Relaxed structures from a DFT study of CH3CH(CH3)NCCH3 adsorbed on Si-terminated CoSi2(111)

They can include metastable forms and reference structures, such as a clean host or a free molecule. Learned potentials proposed many of the starting structures, and made any amorphous part.

A slab (C5Co36H10NSi72), relaxed in rev-vdW-DF2 with the first 54 atoms held:
124
Lattice="11.3475 0 0 -5.6737 9.8272 0 0 0 27.5" pbc="T T F"
Si 0 2.184 6
Si 3.783 2.184 6
Si 7.565 2.184 6
Si -1.891 5.46 6
Si 1.891 5.46 6
Si 5.674 5.46 6
Si -3.782 8.735 6
Si 0 8.735 6
Si 3.783 8.735 6
Co 1.891 1.092 6.772
Co 5.674 1.092 6.772
Co 9.456 1.092 6.772
Co 0 4.368 6.772
Co 3.783 4.368 6.772
Co 7.565 4.368 6.772
Co -1.891 7.643 6.772
Co 1.891 7.643 6.772
Co 5.674 7.643 6.772
Si 0 0 7.544
Si 3.783 0 7.544
Si 7.565 0 7.544
Si -1.891 3.276 7.544
Si 1.891 3.276 7.544
Si 5.674 3.276 7.544
Si -3.783 6.552 7.544
Si 0 6.552 7.544
Si 3.783 6.552 7.544
Si 1.891 1.092 9.088
Si 5.674 1.092 9.088
Si 9.456 1.092 9.088
Si 0 4.368 9.088
Si 3.783 4.368 9.088
Si 7.565 4.368 9.088
Si -1.891 7.643 9.088
Si 1.891 7.643 9.088
Si 5.674 7.643 9.088
Co 0 0 9.861
Co 3.783 0 9.861
Co 7.565 0 9.861
Co -1.891 3.276 9.861
Co 1.891 3.276 9.861
Co 5.674 3.276 9.861
Co -3.783 6.552 9.861
Co 0 6.552 9.861
Co 3.783 6.552 9.861
Si 0 2.184 10.633
Si 3.783 2.184 10.633
Si 7.565 2.184 10.633
Si -1.891 5.46 10.633
Si 1.891 5.46 10.633
Si 5.674 5.46 10.633
Si -3.782 8.735 10.633
Si 0 8.735 10.633
Si 3.783 8.735 10.633
Si -1.857 3.261 12.194
Si 1.915 3.261 12.193
Si 5.704 3.258 12.188
Si -3.743 6.524 12.196
Si 0.026 6.531 12.183
Si 3.799 6.525 12.196
Si -5.643 9.819 12.191
Si -1.862 9.809 12.188
Si 1.923 9.809 12.188
Co 0.026 2.174 12.944
Co 3.81 2.17 12.929
Co 7.592 2.168 12.931
Co 5.7 5.44 12.937
Co -3.758 8.719 12.927
Co 0.028 8.72 12.936
Co 3.815 8.72 12.927
Co -1.852 5.435 12.965
Co 1.9 5.436 12.963
Si 1.915 1.079 13.708
Si 5.695 1.083 13.698
Si 9.477 1.079 13.711
Si 3.799 4.356 13.712
Si 7.589 4.355 13.714
Si -1.866 7.629 13.692
Si 1.913 7.63 13.691
Si 5.696 7.629 13.705
Si 0.021 4.346 13.774
Si 3.814 2.166 15.231
Si 7.571 2.164 15.235
Si -3.758 8.724 15.238
Si 3.803 8.727 15.236
Si 0.02 8.756 15.246
Si 0.017 2.165 15.258
Si -1.84 5.438 15.288
Si 1.873 5.44 15.286
Si 5.694 5.448 15.251
Co 1.905 1.076 16.015
Co 5.691 1.097 16.009
Co 9.476 1.075 16.022
Co 3.793 4.365 16.016
Co 7.584 4.363 16.021
Co -1.866 7.632 15.981
Co 1.909 7.638 15.979
Co 5.694 7.639 16.011
Co 0.01 4.298 16.206
Si 1.982 3.224 16.663
Si 9.388 3.222 16.669
Si 5.683 3.275 16.703
Si -3.773 6.555 16.669
Si 0.022 6.622 16.721
Si 3.803 6.557 16.653
Si -5.66 9.804 16.691
Si -1.877 9.821 16.675
Si 1.901 9.817 16.685
C 0.029 4.601 18.113
N 0.057 5.896 18.399
H 0.018 2.57 18.856
H -0.102 8.549 19.057
C 0.025 3.598 19.237
H 2.148 7.371 19.391
H -1.609 7.721 19.529
C 0.19 6.506 19.741
C -0.545 7.841 19.777
H -0.871 3.74 19.867
H 0.907 3.725 19.887
H 2.211 5.709 20.021
C 1.673 6.665 20.089
H -0.284 5.816 20.458
H -0.462 8.284 20.779
H 1.78 7.056 21.111

A slab (C5Co36H10NSi72), relaxed in rev-vdW-DF2 with the first 54 atoms held:
124
Lattice="11.3475 0 0 -5.6737 9.8272 0 0 0 27.5" pbc="T T F"
Si 0 2.184 6
Si 3.783 2.184 6
Si 7.565 2.184 6
Si -1.891 5.46 6
Si 1.891 5.46 6
Si 5.674 5.46 6
Si -3.782 8.735 6
Si 0 8.735 6
Si 3.783 8.735 6
Co 1.891 1.092 6.772
Co 5.674 1.092 6.772
Co 9.456 1.092 6.772
Co 0 4.368 6.772
Co 3.783 4.368 6.772
Co 7.565 4.368 6.772
Co -1.891 7.643 6.772
Co 1.891 7.643 6.772
Co 5.674 7.643 6.772
Si 0 0 7.544
Si 3.783 0 7.544
Si 7.565 0 7.544
Si -1.891 3.276 7.544
Si 1.891 3.276 7.544
Si 5.674 3.276 7.544
Si -3.783 6.552 7.544
Si 0 6.552 7.544
Si 3.783 6.552 7.544
Si 1.891 1.092 9.088
Si 5.674 1.092 9.088
Si 9.456 1.092 9.088
Si 0 4.368 9.088
Si 3.783 4.368 9.088
Si 7.565 4.368 9.088
Si -1.891 7.643 9.088
Si 1.891 7.643 9.088
Si 5.674 7.643 9.088
Co 0 0 9.861
Co 3.783 0 9.861
Co 7.565 0 9.861
Co -1.891 3.276 9.861
Co 1.891 3.276 9.861
Co 5.674 3.276 9.861
Co -3.783 6.552 9.861
Co 0 6.552 9.861
Co 3.783 6.552 9.861
Si 0 2.184 10.633
Si 3.783 2.184 10.633
Si 7.565 2.184 10.633
Si -1.891 5.46 10.633
Si 1.891 5.46 10.633
Si 5.674 5.46 10.633
Si -3.782 8.735 10.633
Si 0 8.735 10.633
Si 3.783 8.735 10.633
Si -1.875 3.253 12.196
Si 1.929 3.255 12.191
Si 5.701 3.253 12.193
Si -3.754 6.535 12.189
Si 0.028 6.549 12.196
Si 3.81 6.532 12.187
Si -5.643 9.814 12.187
Si -1.858 9.815 12.193
Si 1.918 9.812 12.181
Co 0.032 2.173 12.927
Co 3.812 2.167 12.947
Co -1.866 5.445 12.937
Co 1.917 5.438 12.928
Co 5.701 5.444 12.932
Co -3.756 8.72 12.932
Co 3.811 8.719 12.932
Co 7.575 2.159 12.964
Co 0.027 8.739 12.964
Si 1.913 1.077 13.712
Si 9.478 1.077 13.684
Si 0.021 4.356 13.707
Si 3.807 4.357 13.714
Si 7.585 4.353 13.713
Si -1.868 7.634 13.713
Si 1.915 7.633 13.686
Si 5.699 7.628 13.699
Si 5.685 1.085 13.775
Si 0.025 2.172 15.236
Si 1.916 5.445 15.238
Si 5.694 5.46 15.237
Si -3.775 8.716 15.235
Si 3.836 8.705 15.239
Si 3.795 2.177 15.261
Si 7.557 2.15 15.286
Si -1.867 5.446 15.252
Si 0.026 8.757 15.285
Co 1.906 1.085 16.022
Co 9.481 1.079 15.968
Co 0.026 4.354 16.014
Co 3.797 4.357 16.025
Co 7.589 4.35 16.018
Co -1.865 7.632 16.018
Co 1.916 7.63 15.972
Co 5.705 7.624 16.012
Co 5.635 1.111 16.209
Si -1.862 3.264 16.657
Si 1.893 3.275 16.699
Si 5.694 3.356 16.674
Si -3.761 6.539 16.7
Si 0.026 6.534 16.662
Si 3.793 6.549 16.688
Si -5.667 9.819 16.686
Si -1.955 9.77 16.665
Si 1.973 9.782 16.665
C 5.934 0.932 18.121
N 7.07 0.289 18.35
H 4.242 2.036 18.884
H 2.934 9.107 19.225
C 5.052 1.392 19.251
H 8.978 1.708 19.594
C 2.098 9.727 19.598
H 4.592 0.519 19.743
H 0.763 8.044 19.935
H 5.625 1.942 20.015
C 8.379 1.115 20.3
C 1.246 8.847 20.51
H 7.61 1.766 20.739
H 0.474 9.42 21.04
H 9.037 0.776 21.114
H 1.894 8.382 21.267

A slab (C5Co36H10NSi72), relaxed in rev-vdW-DF2 with the first 54 atoms held:
124
Lattice="11.3475 0 0 -5.6737 9.8272 0 0 0 27.5" pbc="T T F"
Si 0 2.184 6
Si 3.783 2.184 6
Si 7.565 2.184 6
Si -1.891 5.46 6
Si 1.891 5.46 6
Si 5.674 5.46 6
Si -3.782 8.735 6
Si 0 8.735 6
Si 3.783 8.735 6
Co 1.891 1.092 6.772
Co 5.674 1.092 6.772
Co 9.456 1.092 6.772
Co 0 4.368 6.772
Co 3.783 4.368 6.772
Co 7.565 4.368 6.772
Co -1.891 7.643 6.772
Co 1.891 7.643 6.772
Co 5.674 7.643 6.772
Si 0 0 7.544
Si 3.783 0 7.544
Si 7.565 0 7.544
Si -1.891 3.276 7.544
Si 1.891 3.276 7.544
Si 5.674 3.276 7.544
Si -3.783 6.552 7.544
Si 0 6.552 7.544
Si 3.783 6.552 7.544
Si 1.891 1.092 9.088
Si 5.674 1.092 9.088
Si 9.456 1.092 9.088
Si 0 4.368 9.088
Si 3.783 4.368 9.088
Si 7.565 4.368 9.088
Si -1.891 7.643 9.088
Si 1.891 7.643 9.088
Si 5.674 7.643 9.088
Co 0 0 9.861
Co 3.783 0 9.861
Co 7.565 0 9.861
Co -1.891 3.276 9.861
Co 1.891 3.276 9.861
Co 5.674 3.276 9.861
Co -3.783 6.552 9.861
Co 0 6.552 9.861
Co 3.783 6.552 9.861
Si 0 2.184 10.633
Si 3.783 2.184 10.633
Si 7.565 2.184 10.633
Si -1.891 5.46 10.633
Si 1.891 5.46 10.633
Si 5.674 5.46 10.633
Si -3.782 8.735 10.633
Si 0 8.735 10.633
Si 3.783 8.735 10.633
Si -1.865 3.259 12.187
Si 1.922 3.259 12.187
Si 5.703 3.269 12.19
Si -3.76 6.536 12.193
Si 0.028 6.533 12.188
Si 3.815 6.537 12.193
Si -5.649 9.807 12.182
Si -1.876 9.8 12.196
Si 1.929 9.801 12.196
Co 0.027 2.17 12.934
Co 3.814 2.169 12.926
Co 7.586 2.169 12.927
Co -1.866 5.445 12.932
Co 1.916 5.444 12.932
Co 5.699 5.45 12.945
Co 0.025 8.716 12.938
Co -3.776 8.709 12.964
Co 3.822 8.71 12.965
Si 1.911 1.079 13.685
Si 5.694 1.078 13.705
Si 9.479 1.08 13.685
Si 0.02 4.36 13.699
Si 3.802 4.355 13.711
Si 7.587 4.356 13.712
Si -1.875 7.631 13.713
Si 1.914 7.63 13.714
Si 5.693 7.619 13.778
Si 0.017 2.212 15.242
Si 3.803 2.177 15.234
Si 7.582 2.179 15.238
Si -1.863 5.442 15.236
Si 1.896 5.439 15.236
Si 5.69 5.44 15.26
Si -3.797 8.711 15.285
Si 0.018 8.726 15.252
Si 3.828 8.714 15.284
Co 1.908 1.088 15.969
Co 5.69 1.088 16.011
Co 9.472 1.089 15.97
Co 0.015 4.375 16.012
Co 3.799 4.35 16.021
Co 7.578 4.354 16.022
Co -1.881 7.641 16.019
Co 1.91 7.64 16.022
Co 5.683 7.57 16.215
Si 3.798 0.008 16.657
Si 7.571 0.007 16.667
Si 0.014 0.068 16.662
Si -1.878 3.264 16.688
Si 1.898 3.262 16.686
Si 5.684 3.254 16.695
Si -3.694 6.503 16.674
Si 3.714 6.497 16.667
Si 0.009 6.553 16.704
C 5.667 7.934 18.123
N 5.679 9.24 18.349
H 5.781 5.92 18.895
H -0.103 1.254 19.213
C 5.619 6.944 19.257
C 0.004 0.221 19.593
H 2.173 0.345 19.627
H 4.626 6.978 19.736
H 3.544 9.753 19.892
H 6.37 7.172 20.029
C 1.346 0.135 20.32
C 4.471 9.761 20.484
H -4.164 8.974 20.773
H 4.563 8.804 21.015
H 1.373 0.883 21.127
H 10.059 0.728 21.24
